Relaxed structures from a DFT study of gaseous TiCpMe; name: (cyclopentadienyl)(methyl)titanium

They can include metastable forms and fragments. An ion may have rearranged or come apart. Learned potentials proposed many of the starting structures.

The neutral form of TiCpMe (6 C, 8 H and 1 Ti atoms, triplet), relaxed in ωB97X-D3(BJ):
15
pbc="F F F"
Ti -0.343 -0.576 -0.214
C -0.456 1.634 0.638
C 0.492 0.889 1.391
C 1.567 0.546 0.522
C 1.277 1.083 -0.761
C 0.032 1.753 -0.686
H -1.393 2.048 1.015
H 0.422 0.648 2.453
H 2.464 -0.009 0.798
H 1.905 0.997 -1.649
H -0.472 2.26 -1.511
C -1.24 -2.534 -0.46
H -2.327 -2.523 -0.251
H -0.801 -3.299 0.207
H -1.126 -2.917 -1.493

The cation of TiCpMe (6 C, 8 H and 1 Ti atoms, charge +1, doublet), relaxed in ωB97X-D3(BJ):
15
pbc="F F F"
Ti -0.333 -0.575 -0.163
C -0.469 1.588 0.651
C 0.495 0.851 1.397
C 1.55 0.487 0.508
C 1.231 1 -0.782
C -0.012 1.681 -0.69
H -1.398 2.01 1.042
H 0.445 0.625 2.464
H 2.454 -0.066 0.775
H 1.839 0.896 -1.684
H -0.533 2.177 -1.511
C -1.197 -2.398 -0.467
H -2.3 -2.353 -0.386
H -0.828 -3.103 0.305
H -0.943 -2.819 -1.459

The anion of TiCpMe (6 C, 8 H and 1 Ti atoms, charge -1, quartet), relaxed in ωB97X-D3(BJ):
15
pbc="F F F"
Ti -0.316 -0.117 0.587
C 0.811 1.389 -0.845
C -0.32 0.889 -1.554
C -0.14 -0.513 -1.739
C 1.103 -0.878 -1.143
C 1.693 0.298 -0.594
H 0.98 2.429 -0.561
H -1.167 1.48 -1.908
H -0.824 -1.185 -2.259
H 1.534 -1.88 -1.124
H 2.656 0.355 -0.084
C -1.357 -0.512 2.535
H -1.151 0.28 3.285
H -2.46 -0.561 2.415
H -1.041 -1.475 2.989
